Relaxed point defects in Rb3Sb7Ga10 (I41md)

Each is one defect in a periodic cell, named by the atoms that it adds and removes. Nearby atoms may have rearranged, and its site needn't be the most stable one. Unless it was free, the lattice is the bulk crystal's, which may come from another functional.

Rb in place of one Sb atom (Ga40Rb13Sb27, charge -4), loosely relaxed in r2SCAN+rVV10:
80
Lattice="11.6599 0 0 0 -11.6599 0 0 0 -16.4907" pbc="T T T"
Ga 1.258 -5.78 -16.305
Ga 10.407 -5.763 -16.309
Rb 5.911 -5.784 -16.101
Rb 11.601 -0.527 -16.125
Ga 3.394 -9.398 -15.661
Ga 8.305 -9.392 -15.694
Ga 3.439 -2.115 -15.559
Ga 8.201 -2.091 -15.548
Ga 3.169 -11.563 -14.544
Ga 8.404 -11.546 -14.485
Rb 11.65 -8.799 -14.489
Rb 0.012 -3.103 -14.283
Ga 2.202 -5.834 -14.004
Ga 9.463 -5.836 -14.01
Sb 3.602 -8.014 -13.354
Sb 8.05 -8.022 -13.366
Sb 3.611 -3.634 -13.332
Sb 8.056 -3.641 -13.344
Sb 1.586 -0.004 -12.47
Sb 10.117 -0.009 -12.451
Sb 0.002 -5.871 -12.328
Ga 5.829 -7.06 -12.235
Ga 5.835 -4.567 -12.213
Rb 5.803 -0.028 -11.866
Ga 2.102 -9.273 -11.424
Ga 9.538 -9.282 -11.429
Ga 2.114 -2.402 -11.411
Ga 9.542 -2.391 -11.409
Ga 11.644 -8.109 -10.878
Ga 11.659 -3.583 -10.871
Rb 8.727 -5.836 -10.352
Rb 2.928 -5.828 -10.344
Ga 5.828 -7.996 -9.93
Ga 5.835 -3.646 -9.907
Sb 3.627 -9.408 -9.232
Sb 8.017 -9.423 -9.235
Sb 3.631 -2.224 -9.224
Sb 8.023 -2.226 -9.215
Sb 11.649 -7.281 -8.31
Sb 0.002 -4.341 -8.305
Sb 5.834 -5.819 -8.245
Ga 4.569 -11.645 -8.113
Ga 7.063 -11.644 -8.108
Rb 0.082 -0.006 -7.911
Ga 2.425 -7.926 -7.308
Ga 9.23 -7.931 -7.305
Ga 2.416 -3.697 -7.292
Ga 9.242 -3.694 -7.292
Ga 3.587 -5.815 -6.79
Ga 8.08 -5.808 -6.773
Rb 5.835 -8.749 -6.217
Rb 5.835 -2.891 -6.2
Ga 7.977 -11.639 -5.797
Ga 3.686 -0.003 -5.793
Sb 9.457 -2.128 -5.152
Sb 2.26 -9.468 -5.135
Sb 9.398 -9.453 -5.125
Sb 2.234 -2.166 -5.12
Sb 4.363 -5.824 -4.23
Sb 7.292 -5.773 -4.22
Sb 5.833 -11.64 -4.1
Rb 0.023 -6.338 -4.064
Ga 0.013 -1.108 -3.994
Ga 0.002 -10.257 -3.903
Ga 3.749 -8.212 -3.207
Ga 7.919 -8.193 -3.206
Ga 3.727 -3.414 -3.18
Ga 7.967 -3.372 -3.192
Ga 5.835 -2.249 -2.669
Ga 5.835 -9.376 -2.621
Ga 0 -3.014 -2.437
Rb 2.867 -11.617 -2.001
Rb 8.78 -11.612 -2.015
Ga 0.005 -9.519 -1.535
Sb 2.115 -7.951 -1.1
Sb 9.569 -7.912 -1.144
Sb 2.186 -3.588 -1.007
Sb 9.479 -3.564 -1.007
Sb 5.847 -10.018 -0.06
Sb 5.817 -1.542 -0.129

Rb in place of one Sb atom (Ga40Rb13Sb27, charge +1, atomic moments summing to 0.5 μB), relaxed in r2SCAN+rVV10:
80
Lattice="11.6599 0 0 0 -11.6599 0 0 0 -16.4907" pbc="T T T"
Sb 11.657 -0.059 -16.487
Ga 1.251 -5.888 -16.361
Ga 10.403 -5.895 -16.361
Rb 5.933 -5.958 -16.125
Ga 3.409 -9.621 -15.521
Ga 8.236 -9.623 -15.517
Ga 3.409 -2.156 -15.543
Ga 8.236 -2.153 -15.542
Ga 2.22 -0.058 -15
Ga 9.434 -0.064 -15.003
Rb 11.65 -3.001 -14.505
Rb 0.003 -8.796 -14.448
Ga 2.196 -5.873 -14.064
Ga 9.471 -5.887 -14.056
Sb 3.617 -3.689 -13.368
Sb 8.049 -3.689 -13.361
Sb 3.589 -8.074 -13.344
Sb 8.083 -8.088 -13.332
Sb 0.004 -5.895 -12.441
Sb 1.451 -0.031 -12.408
Sb 10.207 -0.045 -12.407
Ga 5.838 -4.653 -12.258
Ga 5.83 -7.142 -12.234
Rb 5.829 -11.377 -12.039
Ga 2.078 -9.257 -11.393
Ga 9.587 -9.257 -11.381
Ga 2.135 -2.476 -11.441
Ga 9.556 -2.484 -11.435
Ga 0.025 -3.694 -11.024
Ga 11.658 -8.008 -10.785
Rb 2.911 -5.856 -10.345
Rb 8.753 -5.85 -10.332
Ga 5.843 -3.701 -9.957
Ga 5.824 -8.019 -9.908
Sb 3.683 -2.244 -9.27
Sb 8.004 -2.249 -9.251
Sb 3.629 -9.445 -9.223
Sb 8.02 -9.445 -9.22
Rb 11.649 -10.455 -8.292
Sb 11.649 -6.916 -8.266
Sb 5.829 -5.863 -8.239
Rb 0.005 -2.086 -8.095
Ga 4.571 -0.013 -8.1
Ga 7.079 -0.013 -8.096
Ga 2.299 -7.969 -7.322
Ga 9.347 -7.983 -7.315
Ga 2.719 -3.821 -7.259
Ga 8.926 -3.821 -7.22
Ga 3.648 -6.02 -6.735
Ga 7.999 -6.028 -6.723
Rb 5.819 -8.823 -6.213
Rb 5.819 -2.912 -6.147
Ga 3.638 -0.037 -5.787
Ga 8.007 -0.025 -5.787
Sb 2.216 -9.494 -5.106
Sb 9.425 -9.494 -5.096
Sb 2.253 -2.264 -5.095
Sb 9.399 -2.249 -5.089
Sb 4.37 -5.891 -4.154
Sb 7.26 -5.884 -4.154
Sb 5.825 -0.035 -4.119
Ga 11.656 -10.454 -3.991
Ga 11.656 -1.297 -3.979
Rb 11.639 -6.111 -3.72
Ga 3.715 -8.299 -3.156
Ga 7.929 -8.303 -3.15
Ga 3.733 -3.465 -3.155
Ga 7.919 -3.468 -3.152
Ga 5.823 -2.261 -2.65
Ga 5.825 -9.478 -2.639
Rb 2.891 -0.054 -2.087
Rb 8.756 -0.047 -2.085
Ga 0.003 -9.556 -1.663
Ga 11.651 -2.242 -1.67
Sb 2.194 -8.132 -0.966
Sb 9.457 -8.13 -0.972
Sb 2.198 -3.658 -0.989
Sb 9.447 -3.652 -0.981
Sb 5.828 -10.264 -0.065
Sb 5.815 -1.505 -0.071

Rb in place of one Sb atom (Ga40Rb13Sb27, charge +3, atomic moments summing to 0.5 μB), relaxed in r2SCAN+rVV10:
80
Lattice="11.6599 0 0 0 -11.6599 0 0 0 -16.4907" pbc="T T T"
Ga 10.153 -5.82 -16.352
Ga 0.933 -5.696 -16.259
Rb 6.634 -5.421 -15.904
Ga 3.415 -2.226 -15.558
Ga 8.257 -9.546 -15.505
Ga 8.236 -2.063 -15.513
Ga 3.615 -9.968 -15.078
Ga 9.442 -11.637 -15.002
Ga 2.129 -0.216 -14.958
Rb 0.011 -8.733 -14.449
Rb 11.586 -2.864 -14.399
Ga 2.138 -5.84 -14.043
Ga 9.488 -5.818 -13.94
Sb 3.607 -3.686 -13.358
Sb 3.621 -8.01 -13.333
Sb 8.076 -8.04 -13.326
Sb 8.089 -3.565 -13.277
Sb 10.203 -11.649 -12.421
Sb 0.006 -5.831 -12.355
Sb 1.442 -0.029 -12.389
Ga 5.862 -7.056 -12.219
Ga 5.852 -4.56 -12.203
Rb 5.925 -0.13 -11.845
Ga 2.089 -9.249 -11.413
Ga 9.564 -9.245 -11.4
Ga 2.119 -2.454 -11.412
Ga 9.582 -2.378 -11.357
Ga 11.646 -8.059 -10.89
Ga 0.009 -3.607 -10.878
Rb 2.937 -5.831 -10.336
Rb 8.733 -5.831 -10.311
Ga 5.836 -8.009 -9.924
Ga 5.841 -3.668 -9.887
Sb 3.644 -9.44 -9.271
Sb 8.039 -9.433 -9.224
Sb 3.632 -2.25 -9.235
Sb 8.036 -2.247 -9.188
Sb 11.631 -7.294 -8.32
Sb 11.643 -4.397 -8.312
Sb 5.836 -5.84 -8.244
Rb 11.484 -0.111 -8.153
Ga 4.588 -0.018 -8.141
Ga 7.093 -0.001 -8.096
Ga 2.413 -7.918 -7.39
Ga 9.229 -7.938 -7.276
Ga 2.388 -3.732 -7.313
Ga 9.235 -3.738 -7.261
Ga 3.588 -5.832 -6.815
Ga 8.04 -5.835 -6.742
Rb 5.835 -8.803 -6.302
Rb 5.813 -2.907 -6.223
Ga 7.968 -11.642 -5.763
Ga 3.64 -0.069 -5.843
Sb 2.114 -9.572 -5.34
Sb 9.358 -9.438 -5.057
Sb 2.189 -2.224 -5.115
Sb 9.395 -2.183 -5.089
Sb 4.308 -5.891 -4.235
Sb 7.212 -5.824 -4.181
Rb 11.47 -5.575 -4.226
Sb 5.78 -0.019 -4.11
Ga 11.622 -10.408 -4.016
Ga 11.627 -1.285 -3.964
Ga 3.635 -8.449 -3.513
Ga 3.679 -3.441 -3.198
Ga 7.891 -3.416 -3.175
Ga 7.837 -8.221 -3.142
Ga 5.781 -2.258 -2.652
Ga 5.751 -9.479 -2.607
Rb 2.851 -0.025 -2.092
Rb 8.728 -0.002 -2.077
Ga 0.07 -9.345 -1.709
Ga 11.646 -2.149 -1.642
Sb 9.4 -8.081 -0.988
Sb 2.135 -3.635 -0.995
Sb 9.428 -3.536 -0.995
Rb 3.865 -7.002 -0.576
Sb 5.801 -1.496 -0.073
Sb 11.657 -11.591 -0.017
Sb 5.852 -10.265 -0.008

Rb in place of one Sb atom (Ga40Rb13Sb27, charge -1, atomic moments summing to 0.5 μB), loosely relaxed in r2SCAN+rVV10:
80
Lattice="11.6599 0 0 0 -11.6599 0 0 0 -16.4907" pbc="T T T"
Ga 1.261 -5.809 -16.278
Ga 10.398 -5.814 -16.283
Rb 5.861 -5.821 -16.019
Ga 3.415 -2.093 -15.556
Ga 8.246 -2.088 -15.556
Ga 3.423 -9.552 -15.545
Ga 8.235 -9.551 -15.547
Ga 9.436 -11.65 -15.041
Ga 2.226 -11.648 -15.039
Rb 11.651 -2.919 -14.454
Rb 0.007 -8.699 -14.442
Ga 2.147 -5.793 -13.961
Ga 9.512 -5.804 -13.962
Sb 3.612 -8.004 -13.381
Sb 8.058 -8.017 -13.382
Sb 3.565 -3.595 -13.342
Sb 8.084 -3.598 -13.343
Sb 1.448 -0.007 -12.468
Sb 10.219 -0.019 -12.468
Ga 5.831 -7.034 -12.28
Ga 5.831 -4.55 -12.288
Sb 11.655 -5.722 -12.221
Rb 5.824 -11.356 -11.977
Ga 2.107 -9.25 -11.481
Ga 9.553 -9.252 -11.479
Ga 2.018 -2.429 -11.37
Ga 9.636 -2.425 -11.372
Ga 11.653 -8.096 -10.983
Rb 2.9 -5.855 -10.329
Rb 8.748 -5.847 -10.326
Ga 0 -3.594 -10.349
Ga 5.829 -7.936 -9.975
Ga 5.833 -3.622 -10
Sb 3.763 -2.058 -9.383
Sb 7.895 -2.056 -9.369
Sb 3.669 -9.356 -9.287
Sb 7.984 -9.361 -9.294
Sb 0 -8.491 -8.398
Sb 5.826 -5.774 -8.298
Ga 4.573 -11.543 -8.104
Ga 7.061 -11.545 -8.105
Rb 0.005 -0.577 -8.077
Ga 2.463 -3.559 -7.603
Ga 9.214 -3.557 -7.617
Ga 2.367 -7.922 -7.367
Ga 9.283 -7.929 -7.37
Ga 3.535 -5.762 -6.89
Ga 8.122 -5.756 -6.89
Rb 11.653 -5.418 -6.541
Rb 5.823 -8.703 -6.257
Rb 5.828 -2.834 -6.285
Ga 3.618 -11.616 -5.812
Ga 8.016 -11.615 -5.811
Sb 2.212 -2.208 -5.202
Sb 9.443 -2.204 -5.213
Sb 2.25 -9.383 -5.102
Sb 9.389 -9.398 -5.102
Sb 4.359 -5.808 -4.29
Sb 7.303 -5.792 -4.289
Sb 5.823 -11.618 -4.151
Ga 11.659 -10.348 -4.029
Ga 11.652 -1.216 -4.035
Ga 3.73 -8.196 -3.176
Ga 7.925 -8.193 -3.177
Ga 3.714 -3.405 -3.233
Ga 7.945 -3.401 -3.232
Rb 0.012 -5.975 -3.096
Ga 5.829 -9.389 -2.653
Ga 5.825 -2.208 -2.705
Rb 2.886 -11.647 -2.139
Rb 8.765 -11.639 -2.139
Ga 0.007 -9.471 -1.678
Ga 11.653 -2.156 -1.71
Sb 2.218 -8.044 -0.958
Sb 9.446 -8.038 -0.966
Sb 2.206 -3.595 -1.003
Sb 9.446 -3.588 -1
Sb 5.834 -10.209 -0.09
Sb 5.825 -1.458 -0.106
Sb 0 -11.644 -0.021

Rb in place of one Sb atom (Ga40Rb13Sb27, charge -3, atomic moments summing to 0.4 μB), relaxed in r2SCAN+rVV10:
80
Lattice="11.6599 0 0 0 -11.6599 0 0 0 -16.4907" pbc="T T T"
Ga 1.258 -5.787 -16.32
Ga 10.405 -5.781 -16.322
Rb 11.608 -0.624 -16.221
Rb 5.92 -5.79 -16.099
Ga 3.432 -9.414 -15.622
Ga 8.249 -9.421 -15.644
Ga 3.443 -2.137 -15.56
Ga 8.2 -2.131 -15.559
Ga 3.046 -11.596 -14.602
Ga 8.532 -11.601 -14.547
Rb 11.656 -8.828 -14.479
Rb 0.012 -3.1 -14.261
Ga 2.191 -5.831 -14.014
Ga 9.473 -5.838 -14.019
Sb 3.602 -7.998 -13.352
Sb 8.054 -8.011 -13.36
Sb 3.609 -3.64 -13.336
Sb 8.057 -3.648 -13.348
Sb 1.609 -0.007 -12.458
Sb 10.084 -0.015 -12.456
Sb 0.001 -5.875 -12.329
Ga 5.829 -7.063 -12.225
Ga 5.835 -4.57 -12.213
Rb 5.813 -0.033 -11.921
Ga 2.115 -9.268 -11.422
Ga 9.54 -9.274 -11.432
Ga 2.115 -2.408 -11.404
Ga 9.543 -2.399 -11.404
Ga 11.652 -8.111 -10.883
Ga 0.001 -3.593 -10.863
Rb 2.928 -5.82 -10.337
Rb 8.729 -5.829 -10.343
Ga 5.83 -7.986 -9.919
Ga 5.839 -3.64 -9.906
Sb 3.629 -9.394 -9.227
Sb 8.025 -9.407 -9.235
Sb 3.636 -2.219 -9.22
Sb 8.027 -2.219 -9.214
Sb 11.653 -7.28 -8.313
Sb 0.004 -4.35 -8.293
Sb 5.834 -5.809 -8.243
Ga 4.571 -11.634 -8.116
Ga 7.069 -11.631 -8.116
Rb 0.102 -11.659 -7.893
Ga 2.424 -7.912 -7.301
Ga 9.234 -7.918 -7.3
Ga 2.419 -3.696 -7.283
Ga 9.24 -3.691 -7.287
Ga 3.596 -5.808 -6.781
Ga 8.076 -5.8 -6.775
Rb 5.83 -8.732 -6.223
Rb 5.833 -2.873 -6.206
Ga 3.677 -11.648 -5.8
Ga 7.977 -11.613 -5.801
Sb 2.245 -9.455 -5.128
Sb 9.404 -9.432 -5.113
Sb 2.233 -2.15 -5.122
Sb 9.439 -2.115 -5.149
Sb 4.379 -5.802 -4.217
Sb 7.299 -5.753 -4.219
Sb 5.828 -11.612 -4.112
Rb 0.009 -6.376 -4
Ga 0.004 -1.108 -4.003
Ga -0.001 -10.257 -3.878
Ga 3.728 -8.19 -3.206
Ga 7.932 -8.166 -3.197
Ga 3.735 -3.386 -3.177
Ga 7.951 -3.35 -3.188
Ga 5.834 -9.343 -2.665
Ga 5.832 -2.199 -2.667
Ga 11.655 -3.051 -2.48
Rb 2.856 -11.614 -2.022
Rb 8.788 -11.605 -2.029
Ga 0.005 -9.551 -1.481
Sb 2.15 -7.982 -1.05
Sb 9.521 -7.96 -1.072
Sb 2.179 -3.591 -1.013
Sb 9.48 -3.582 -1.022
Sb 5.837 -10.053 -0.121
Sb 5.818 -1.484 -0.107

Ga in place of one Sb atom (Ga41Rb12Sb27, charge +2), relaxed in r2SCAN+rVV10:
80
Lattice="11.6599 0 0 0 -11.6599 0 0 0 -16.4907" pbc="T T T"
Sb -0.001 -0.01 -16.477
Ga 1.266 -5.819 -16.32
Ga 10.407 -5.834 -16.339
Rb 5.848 -5.832 -16.12
Ga 3.412 -9.551 -15.544
Ga 8.222 -9.553 -15.539
Ga 3.425 -2.109 -15.536
Ga 8.226 -2.088 -15.545
Ga 9.445 -11.657 -15.007
Ga 2.224 -0.006 -15.016
Rb 11.657 -2.933 -14.453
Rb 0.004 -8.727 -14.446
Ga 2.183 -5.824 -13.999
Ga 9.484 -5.824 -13.982
Sb 3.608 -8.031 -13.354
Sb 8.062 -8.035 -13.339
Sb 3.611 -3.636 -13.347
Sb 8.06 -3.607 -13.344
Sb 1.452 -11.658 -12.441
Sb 0.003 -5.821 -12.352
Sb 10.205 -0.025 -12.427
Ga 5.828 -7.08 -12.228
Ga 5.848 -4.565 -12.219
Rb 5.826 -11.646 -11.938
Ga 2.117 -9.259 -11.432
Ga 9.562 -9.261 -11.408
Ga 2.129 -2.408 -11.399
Ga 9.568 -2.43 -11.381
Ga -0.001 -8.087 -10.89
Ga 0.031 -3.634 -10.814
Rb 2.93 -5.829 -10.327
Rb 8.74 -5.828 -10.326
Ga 5.84 -7.988 -9.882
Ga 5.847 -3.631 -9.889
Sb 3.632 -9.429 -9.247
Sb 8.027 -9.442 -9.228
Sb 3.644 -2.211 -9.218
Sb 8.042 -2.228 -9.197
Sb 0.001 -7.232 -8.359
Ga 0.044 -4.5 -8.303
Sb 5.828 -5.807 -8.234
Ga 7.07 -11.654 -8.101
Ga 4.548 -11.649 -8.09
Rb 11.623 -0.02 -7.883
Ga 2.279 -3.694 -7.383
Ga 9.454 -3.727 -7.367
Ga 2.355 -7.967 -7.313
Ga 9.315 -7.983 -7.325
Ga 8.098 -5.861 -6.804
Ga 3.547 -5.849 -6.793
Rb 5.815 -8.767 -6.216
Rb 5.831 -2.876 -6.213
Ga 3.635 -11.648 -5.777
Ga 7.984 -11.646 -5.773
Sb 9.426 -2.212 -5.151
Sb 2.205 -9.451 -5.095
Sb 9.428 -9.466 -5.114
Sb 2.218 -2.215 -5.143
Sb 4.367 -5.819 -4.217
Sb 7.28 -5.81 -4.232
Sb 5.814 -11.642 -4.115
Ga 11.644 -10.422 -3.954
Ga 11.637 -1.304 -3.958
Rb 0.004 -5.831 -3.754
Ga 3.7 -8.217 -3.177
Ga 7.93 -8.234 -3.192
Ga 3.715 -3.417 -3.191
Ga 7.937 -3.42 -3.193
Ga 5.819 -2.211 -2.665
Ga 5.805 -9.416 -2.65
Rb 8.761 -11.656 -2.1
Rb 2.877 -0.007 -2.102
Ga 11.648 -9.484 -1.634
Ga 11.652 -2.193 -1.632
Sb 2.178 -8.05 -0.979
Sb 9.437 -8.049 -0.979
Sb 2.211 -3.614 -0.985
Sb 9.431 -3.599 -0.969
Sb 5.826 -10.21 -0.08
Sb 5.821 -1.443 -0.082

Sb in place of one Rb atom (Ga40Rb11Sb29, charge +2), relaxed in r2SCAN+rVV10:
80
Lattice="11.6599 0 0 0 -11.6599 0 0 0 -16.4907" pbc="T T T"
Sb 11.606 -0.064 -16.484
Ga 1.216 -5.797 -16.3
Ga 10.384 -5.829 -16.302
Rb 5.974 -5.837 -15.956
Ga 3.447 -2.133 -15.562
Ga 3.525 -9.462 -15.479
Ga 8.273 -9.513 -15.494
Ga 8.226 -2.103 -15.501
Sb 0.666 -9.267 -15.228
Ga 9.385 -11.644 -14.969
Ga 2.242 -11.652 -14.93
Rb 11.629 -2.953 -14.415
Ga 9.491 -5.861 -14.002
Ga 2.151 -5.812 -14.007
Sb 3.581 -7.986 -13.295
Sb 8.068 -8.037 -13.317
Sb 3.571 -3.588 -13.328
Sb 8.066 -3.626 -13.326
Sb 1.422 -11.648 -12.379
Sb 10.198 -11.649 -12.42
Sb 11.652 -5.87 -12.378
Ga 5.838 -7.058 -12.203
Ga 5.823 -4.551 -12.218
Rb 5.848 -0.004 -11.842
Ga 2.065 -9.232 -11.401
Ga 9.555 -9.241 -11.408
Ga 2.068 -2.415 -11.377
Ga 9.556 -2.398 -11.396
Ga 11.633 -8.061 -10.901
Ga 11.639 -3.633 -10.894
Rb 2.916 -5.814 -10.318
Rb 8.719 -5.822 -10.325
Ga 5.816 -7.989 -9.893
Ga 5.826 -3.643 -9.897
Sb 3.612 -9.411 -9.222
Sb 8.025 -9.417 -9.214
Sb 3.62 -2.222 -9.218
Sb 8.024 -2.217 -9.213
Sb 11.64 -7.277 -8.316
Sb 11.644 -4.376 -8.31
Sb 5.82 -5.814 -8.231
Ga 4.564 -11.649 -8.101
Ga 7.076 -11.64 -8.09
Rb 0.039 -0.054 -8.014
Ga 2.398 -7.907 -7.305
Ga 9.242 -7.914 -7.288
Ga 2.395 -3.731 -7.301
Ga 9.229 -3.722 -7.293
Ga 3.595 -5.823 -6.766
Ga 8.041 -5.816 -6.752
Rb 5.831 -8.756 -6.245
Rb 5.827 -2.886 -6.223
Ga 7.998 -11.634 -5.778
Ga 3.64 -0.005 -5.793
Sb 2.206 -9.457 -5.121
Sb 9.415 -9.428 -5.07
Sb 2.234 -2.214 -5.108
Sb 9.417 -2.188 -5.109
Sb 4.364 -5.828 -4.184
Sb 7.265 -5.814 -4.173
Sb 5.816 -11.654 -4.125
Ga 11.657 -10.446 -4.03
Rb 11.562 -5.869 -3.951
Ga 11.654 -1.278 -4.021
Ga 3.767 -8.288 -3.261
Ga 3.73 -3.403 -3.174
Ga 7.926 -3.403 -3.164
Ga 7.923 -8.221 -3.146
Ga 5.825 -2.219 -2.661
Ga 5.847 -9.45 -2.637
Rb 2.888 -0.009 -2.101
Rb 8.755 -0.011 -2.111
Ga 11.646 -2.311 -1.775
Ga 11.629 -9.441 -1.672
Sb 2.245 -7.993 -0.968
Sb 9.446 -8.033 -0.951
Sb 2.196 -3.605 -0.989
Sb 9.428 -3.592 -0.956
Sb 5.866 -10.227 -0.078
Sb 5.831 -1.441 -0.084

Sb in place of one Rb atom (Ga40Rb11Sb29, charge -2, atomic moments summing to 0.9 μB), relaxed in r2SCAN+rVV10:
80
Lattice="11.6599 0 0 0 -11.6599 0 0 0 -16.4907" pbc="T T T"
Sb 11.647 -11.599 -16.446
Ga 1.221 -5.852 -16.309
Ga 10.396 -5.867 -16.309
Rb 5.855 -5.862 -15.947
Ga 8.253 -9.554 -15.538
Ga 3.181 -9.509 -15.468
Ga 3.403 -2.121 -15.548
Ga 8.232 -2.106 -15.54
Ga 9.412 -11.657 -15.005
Ga 2.212 -0.032 -14.989
Sb 0.104 -8.658 -14.56
Rb 11.647 -2.927 -14.46
Ga 9.487 -5.857 -14.028
Ga 2.165 -5.832 -14.025
Sb 8.084 -8.031 -13.36
Sb 3.606 -7.991 -13.337
Sb 3.605 -3.607 -13.333
Sb 8.064 -3.611 -13.336
Sb 10.205 -11.653 -12.451
Sb 1.466 -11.644 -12.436
Sb 11.654 -5.855 -12.398
Ga 5.856 -7.104 -12.228
Ga 5.838 -4.59 -12.216
Rb 5.825 -11.63 -11.956
Ga 2.092 -9.225 -11.456
Ga 9.577 -9.238 -11.477
Ga 2.09 -2.397 -11.41
Ga 9.569 -2.388 -11.403
Ga 11.653 -8.07 -10.95
Ga -0.001 -3.616 -10.9
Rb 8.739 -5.833 -10.356
Rb 2.924 -5.821 -10.348
Ga 5.834 -8.004 -9.911
Ga 5.85 -3.656 -9.907
Sb 3.616 -9.419 -9.23
Sb 8.047 -9.437 -9.238
Sb 3.641 -2.23 -9.236
Sb 8.041 -2.227 -9.206
Sb 11.656 -7.283 -8.334
Sb 0.006 -4.367 -8.316
Sb 5.845 -5.827 -8.235
Ga 4.565 -11.656 -8.1
Ga 7.075 -11.648 -8.094
Rb 0.008 -11.647 -7.786
Ga 2.407 -7.924 -7.304
Ga 9.257 -7.937 -7.3
Ga 2.42 -3.725 -7.297
Ga 9.253 -3.714 -7.28
Ga 3.606 -5.831 -6.777
Ga 8.081 -5.824 -6.765
Rb 5.826 -8.752 -6.208
Rb 5.833 -2.893 -6.206
Ga 3.641 -11.658 -5.788
Ga 7.988 -11.637 -5.773
Sb 2.229 -9.447 -5.105
Sb 9.415 -9.444 -5.088
Sb 2.234 -2.206 -5.107
Sb 9.421 -2.181 -5.097
Sb 4.38 -5.823 -4.2
Sb 7.299 -5.813 -4.195
Sb 5.814 -11.639 -4.109
Ga 11.658 -10.407 -3.973
Ga 11.656 -1.256 -3.962
Rb 11.625 -5.798 -3.556
Ga 3.714 -8.215 -3.16
Ga 7.926 -8.226 -3.15
Ga 3.725 -3.407 -3.173
Ga 7.923 -3.401 -3.156
Ga 5.82 -9.411 -2.603
Ga 5.818 -2.212 -2.644
Rb 2.892 -11.645 -2.057
Rb 8.739 -11.645 -2.057
Ga 11.656 -9.477 -1.648
Ga 11.645 -2.135 -1.629
Sb 9.46 -8.066 -0.978
Sb 2.169 -8.045 -0.987
Sb 2.184 -3.604 -0.997
Sb 9.447 -3.596 -0.977
Sb 5.813 -1.428 -0.066
Sb 5.768 -10.172 -0.015

Sb in place of one Rb atom (Ga40Rb11Sb29, charge -4), loosely relaxed in r2SCAN+rVV10:
80
Lattice="11.6599 0 0 0 -11.6599 0 0 0 -16.4907" pbc="T T T"
Ga 1.231 -5.828 -16.337
Ga 10.383 -5.842 -16.344
Rb 5.917 -5.79 -16.009
Ga 3.399 -9.557 -15.538
Ga 8.237 -9.574 -15.532
Ga 3.409 -2.109 -15.526
Ga 8.226 -2.113 -15.539
Ga 2.224 0.001 -15.003
Ga 9.422 -0.017 -15.002
Rb 0.002 -8.735 -14.428
Rb 11.657 -2.933 -14.45
Ga 2.153 -5.819 -14.012
Ga 9.494 -5.834 -14.01
Sb 3.594 -8.031 -13.348
Sb 8.073 -8.041 -13.341
Sb 3.613 -3.641 -13.339
Sb 8.044 -3.632 -13.349
Sb 1.475 -11.646 -12.428
Sb 10.203 -11.649 -12.429
Sb 11.655 -5.834 -12.33
Ga 5.828 -7.101 -12.208
Ga 5.843 -4.61 -12.183
Rb 5.802 -0.075 -11.786
Ga 2.097 -9.25 -11.405
Ga 9.571 -9.245 -11.399
Ga 2.125 -2.382 -11.416
Ga 9.532 -2.379 -11.428
Ga 11.659 -3.509 -10.947
Ga 0.002 -8.09 -10.783
Rb 2.871 -5.805 -10.267
Rb 8.798 -5.801 -10.265
Ga 5.825 -8.02 -9.903
Ga 5.808 -3.65 -9.896
Sb 3.646 -9.456 -9.253
Sb 8.017 -9.452 -9.245
Sb 8.004 -2.253 -9.225
Sb 3.582 -2.219 -9.192
Sb 0.013 -7.175 -8.286
Sb 0.011 -3.515 -8.305
Sb 5.852 -5.84 -8.235
Ga 4.605 -0.01 -8.133
Ga 7.093 -0.013 -8.111
Sb 0.493 -0.696 -7.97
Ga 2.341 -8.026 -7.345
Ga 9.345 -8.019 -7.337
Ga 2.427 -3.865 -7.271
Ga 9.24 -3.746 -7.271
Ga 8.147 -5.903 -6.78
Ga 3.603 -5.976 -6.748
Rb 5.831 -8.762 -6.23
Rb 5.791 -2.915 -6.219
Ga 3.654 -11.597 -5.853
Ga 8.012 0 -5.808
Sb 2.085 -2.032 -5.369
Sb 2.193 -9.469 -5.109
Sb 9.432 -9.493 -5.112
Sb 9.383 -2.198 -5.096
Sb 7.38 -5.853 -4.219
Sb 4.359 -5.824 -4.173
Sb 5.82 -0.005 -4.123
Ga 11.647 -10.443 -3.988
Ga 11.606 -1.277 -3.977
Rb 0.015 -5.576 -3.911
Ga 3.573 -3.379 -3.325
Ga 7.956 -8.264 -3.187
Ga 3.692 -8.233 -3.207
Ga 7.906 -3.437 -3.187
Ga 5.821 -9.41 -2.661
Ga 5.74 -2.289 -2.674
Rb 2.868 -0.033 -2.155
Rb 8.742 -0.018 -2.105
Ga 0.01 -9.488 -1.681
Ga 11.656 -2.206 -1.662
Sb 2.205 -8.06 -0.975
Sb 9.464 -8.08 -0.976
Sb 2.213 -3.618 -0.977
Sb 9.427 -3.604 -0.98
Sb 5.824 -10.198 -0.077
Sb 5.809 -1.455 -0.083
Sb 11.655 -0.01 0
